Relaxed structures: I4/mmm In(110) on Immm V3B4(001)

4 cells of In(110) on 5 of V3B4(001), with [1-1-1] along [2-10]; the film is strained by +1.4% and +0.1% in the plane and −1.3% along its normal. The learned potential PET-MAD placed the film on the substrate, for up to three pairs of terminations. DFT then relaxed up to 6 Å on each side of the interface, with the rest of the substrate held and the rest of the film rigid, and the same atoms of each slab alone.

The interface (B40In20V30), relaxed in r2SCAN+rVV10:
90
Lattice="-5.9343 3.0219 0 -2.9671 -6.0437 0 0 0 35.84" pbc="T T F"
V -2.966 -4.535 6.592
V -5.933 -1.513 6.592
V -2.966 -1.513 6.592
V -5.933 1.509 6.592
V -2.966 1.509 6.592
B -7.416 -3.027 7.11
B -4.449 -3.027 7.11
B -7.416 -0.006 7.11
B -4.449 -0.006 7.11
B -1.482 -0.006 7.11
B -5.934 -3.023 8.077
B -2.967 -3.023 8.077
B -5.934 -0.001 8.077
B -2.967 -0.001 8.077
B 0 -0.001 8.077
V -4.451 -4.533 8.977
V -7.418 -1.512 8.977
V -4.451 -1.512 8.977
V -1.484 -1.512 8.977
V -4.451 1.51 8.977
B -5.935 -3.023 9.808
B -2.968 -3.023 9.808
B -5.935 -0.002 9.808
B -2.968 -0.001 9.808
B -0.001 -0.001 9.808
B -7.418 -3.022 10.741
B -4.451 -3.022 10.741
B -1.484 -3.022 10.741
B -4.451 0 10.741
B -1.484 0 10.741
V -2.967 -4.533 11.41
V -5.934 -1.511 11.41
V -2.967 -1.511 11.41
V -5.934 1.511 11.41
V -2.967 1.511 11.41
V -7.418 -3.022 13.05
V -4.451 -3.022 13.05
V -1.484 -3.022 13.05
V -4.451 0 13.05
V -1.484 0 13.05
B -2.967 -4.532 13.721
B -5.934 -1.511 13.721
B -2.967 -1.511 13.721
B -5.935 1.511 13.721
B -2.967 1.51 13.721
B -4.451 -4.533 14.655
B -7.417 -1.511 14.655
B -4.45 -1.512 14.657
B -1.485 -1.511 14.657
B -4.451 1.511 14.655
V -5.935 -3.022 15.512
V -2.968 -3.023 15.515
V -5.934 0 15.513
V -2.967 0 15.515
V -5.934 3.022 15.512
B -4.451 -4.533 16.393
B -7.417 -1.514 16.395
B -4.447 -1.512 16.4
B -1.487 -1.51 16.399
B -4.452 1.513 16.395
B -2.966 -4.532 17.277
B -5.933 -1.514 17.279
B -2.967 -1.511 17.308
B -5.936 1.513 17.278
B -2.969 1.509 17.277
V -7.418 -3.022 17.975
V -4.456 -3.031 17.965
V -7.41 -0.005 17.962
V -4.459 0.004 17.962
V -1.478 0.008 17.964
In -2.963 -4.506 19.976
In -5.908 -1.515 19.979
In -2.968 -1.512 19.982
In -5.962 1.512 19.979
In -2.972 1.482 19.975
In -7.415 -3.031 22.426
In -4.453 -4.552 22.665
In -5.93 -0.012 22.651
In -2.224 -3.794 24.707
In -5.192 -2.283 24.707
In -0.741 -0.772 24.707
In -3.708 0.739 24.707
In -4.449 -4.555 27.012
In -7.416 -3.044 27.012
In -2.965 -1.533 27.012
In -5.932 -0.022 27.012
In -2.223 -3.795 29.317
In -5.19 -2.285 29.317
In -0.74 -0.774 29.317
In -3.707 0.737 29.317

The strained slab of I4/mmm In(110) alone (In20), relaxed in r2SCAN+rVV10:
20
Lattice="-5.9343 3.0219 0 -2.9671 -6.0437 0 0 0 22.4" pbc="T T F"
In -2.251 -3.827 6.457
In -5.222 -2.318 6.456
In -0.767 -0.802 6.457
In -3.737 0.701 6.458
In -4.472 -4.584 8.812
In -7.436 -3.07 8.812
In -2.993 -1.562 8.811
In -5.958 -0.044 8.812
In -2.229 -3.804 11.208
In -5.196 -2.293 11.208
In -0.745 -0.782 11.208
In -3.713 0.729 11.208
In -4.453 -4.565 13.513
In -7.42 -3.054 13.513
In -2.97 -1.543 13.513
In -5.937 -0.032 13.513
In -2.228 -3.805 15.818
In -5.195 -2.295 15.818
In -0.744 -0.784 15.818
In -3.711 0.727 15.818
